Relaxed point defects in Ti8C2N5 (P41212)

Each is one defect in a periodic cell, named by the atoms that it adds and removes. Nearby atoms may have rearranged, and its site needn't be the most stable one. Unless it was free, the lattice is the bulk crystal's, which may come from another functional.

Cu in place of one Ti atom (C8CuN20Ti31), relaxed in r2SCAN:
60
Lattice="0 0 8.5191 8.5201 0 17.0382 0 8.5201 17.0382" pbc="T T T"
N 1.045 1.047 4.264
Ti 1.05 1.035 6.262
C 3.182 1.086 10.631
N 1.082 3.203 10.655
Ti 1.039 1.064 10.788
Ti 3.24 1.094 12.803
Ti 1.086 3.237 12.767
Ti 5.358 0.942 14.878
N 3.193 1.073 14.92
C 1.072 3.171 14.944
Ti 1.034 5.347 14.909
Ti 3.087 3.157 14.954
Ti 3.326 1.126 17.016
C 5.334 1.083 17.026
Ti 7.337 1.137 17.039
N 3.152 3.204 17.06
Ti 1.087 3.322 17.095
C 1.097 5.338 17.076
Ti 1.111 7.367 17.071
Ti 3.205 3.11 19.144
Ti 5.347 1.074 19.192
N 7.46 1.072 19.175
Ti 0.953 5.349 19.213
N 1.063 7.468 19.176
N 5.299 3.23 19.264
Ti 5.3 3.221 21.237
N 5.338 1.068 21.308
Ti 7.414 1.176 21.319
N 3.209 3.206 21.31
C 7.431 3.197 21.331
N 1.072 5.337 21.308
N 5.321 5.317 21.312
Ti 1.173 7.416 21.284
C 3.198 7.429 21.283
Ti 3.223 5.291 21.446
N 7.469 1.06 23.438
N 3.228 5.298 23.449
N 1.065 7.465 23.441
Ti 7.571 3.174 23.488
Ti 5.373 5.426 23.454
Ti 3.185 7.49 23.464
Cu 5.321 3.076 24.938
Ti 3.257 5.288 25.451
N 7.526 3.188 25.575
Ti 7.416 5.276 25.559
N 5.32 5.352 25.586
Ti 5.294 7.449 25.588
N 3.196 7.456 25.569
Ti 7.446 3.185 27.666
Ti 5.421 5.32 27.69
C 7.442 5.347 27.716
N 5.329 7.449 27.69
Ti 3.185 7.575 27.654
Ti 5.222 7.425 29.788
Ti 7.425 5.223 29.865
C 5.358 7.445 31.937
N 7.454 5.33 31.963
Ti 7.49 7.472 32.091
N 7.481 7.485 34.089
Ti 7.459 7.491 36.083

Cu in place of one C atom (C7CuN20Ti32), relaxed in r2SCAN:
60
Lattice="0 0 8.5191 8.5201 0 17.0382 0 8.5201 17.0382" pbc="T T T"
N 1.047 1.039 4.253
Ti 1.038 1.025 6.243
Ti 3.076 1.077 8.463
C 3.166 1.066 10.619
N 1.078 3.209 10.662
Ti 1.04 1.046 10.777
Ti 3.202 1.082 12.788
Ti 1.081 3.233 12.765
Ti 5.354 0.95 14.712
N 3.174 1.064 14.895
Ti 3.107 3.137 14.941
C 1.068 3.172 14.928
Ti 1.027 5.339 14.886
Cu 5.327 1.133 16.963
N 3.185 3.209 17.044
Ti 1.089 3.321 17.085
C 1.085 5.335 17.062
Ti 1.099 7.348 17.056
Ti 3.165 3.084 19.145
N 7.477 1.064 19.172
N 5.3 3.233 19.179
Ti 0.958 5.351 19.212
N 1.061 7.449 19.179
Ti 5.355 1.015 19.302
Ti 5.295 3.23 21.177
N 5.336 1.051 21.273
Ti 7.446 1.165 21.305
N 3.197 3.195 21.298
C 7.435 3.191 21.326
N 1.067 5.331 21.298
N 5.319 5.312 21.307
Ti 1.168 7.407 21.278
C 3.186 7.417 21.27
Ti 3.203 5.285 21.431
N 7.474 1.055 23.42
N 3.211 5.297 23.428
Ti 5.364 5.425 23.395
N 1.056 7.446 23.413
Ti 3.183 7.49 23.448
Ti 7.544 3.154 23.48
Ti 3.203 5.315 25.429
Ti 7.456 5.303 25.539
Ti 7.576 1.111 25.561
N 7.47 3.201 25.567
N 5.315 5.344 25.57
Ti 5.287 7.317 25.594
N 3.172 7.449 25.553
Ti 5.305 3.382 25.707
Ti 3.173 7.564 27.64
Ti 7.485 3.174 27.67
Ti 5.43 5.369 27.74
C 7.456 5.357 27.722
N 5.328 7.443 27.695
Ti 5.217 7.397 29.774
Ti 7.442 5.214 29.864
C 5.351 7.447 31.916
N 7.449 5.327 31.952
Ti 7.475 7.481 32.079
N 7.493 7.481 34.079
Ti 7.472 7.495 36.078

Cu in place of one N atom (C8CuN19Ti32), relaxed in r2SCAN:
60
Lattice="0 0 8.5191 8.5201 0 17.0382 0 8.5201 17.0382" pbc="T T T"
N 1.04 1.04 4.26
Ti 1.044 1.036 6.26
C 3.167 1.068 10.633
N 1.08 3.186 10.65
Ti 1.036 1.044 10.778
Ti 3.216 1.084 12.8
Ti 1.084 3.216 12.757
Ti 1.023 5.349 14.849
Ti 5.349 0.972 14.862
N 3.186 1.08 14.907
C 1.068 3.167 14.924
Ti 3.103 3.167 14.936
Ti 3.055 5.321 16.888
Ti 3.27 1.079 16.993
C 5.329 1.065 17.031
Ti 7.386 1.091 17.021
N 3.18 3.18 17.038
C 1.065 5.329 17.045
Ti 1.079 3.27 17.083
Ti 1.091 7.386 17.055
Ti 5.321 3.055 17.188
Ti 3.167 3.103 19.14
Ti 5.349 1.023 19.227
N 7.468 1.056 19.182
N 5.308 3.195 19.185
Ti 0.972 5.349 19.214
N 1.063 7.465 19.168
Ti 5.296 3.198 21.185
N 5.333 1.073 21.308
Ti 7.428 1.171 21.321
N 3.196 3.196 21.298
C 7.438 3.189 21.325
N 1.073 5.333 21.288
Ti 1.171 7.428 21.274
C 3.189 7.438 21.271
Ti 3.198 5.296 21.411
Ti 5.384 5.44 23.258
N 7.465 1.063 23.428
N 3.195 5.308 23.411
N 1.056 7.468 23.413
Ti 3.184 7.489 23.445
Ti 7.545 3.174 23.476
N 3.168 7.468 25.547
N 7.468 3.168 25.567
Cu 5.27 5.27 25.557
Ti 3.174 7.545 27.638
Ti 7.489 3.184 27.67
C 7.464 5.353 27.719
N 5.337 7.458 27.701
Ti 5.44 5.384 27.857
N 5.328 5.328 29.817
Ti 5.22 7.474 29.781
Ti 7.474 5.22 29.853
N 7.458 5.337 31.932
C 5.353 7.464 31.914
Ti 7.473 7.479 32.074
Ti 7.57 5.297 34.041
N 7.488 7.488 34.076
Ti 5.297 7.57 34.112
Ti 7.479 7.473 36.079
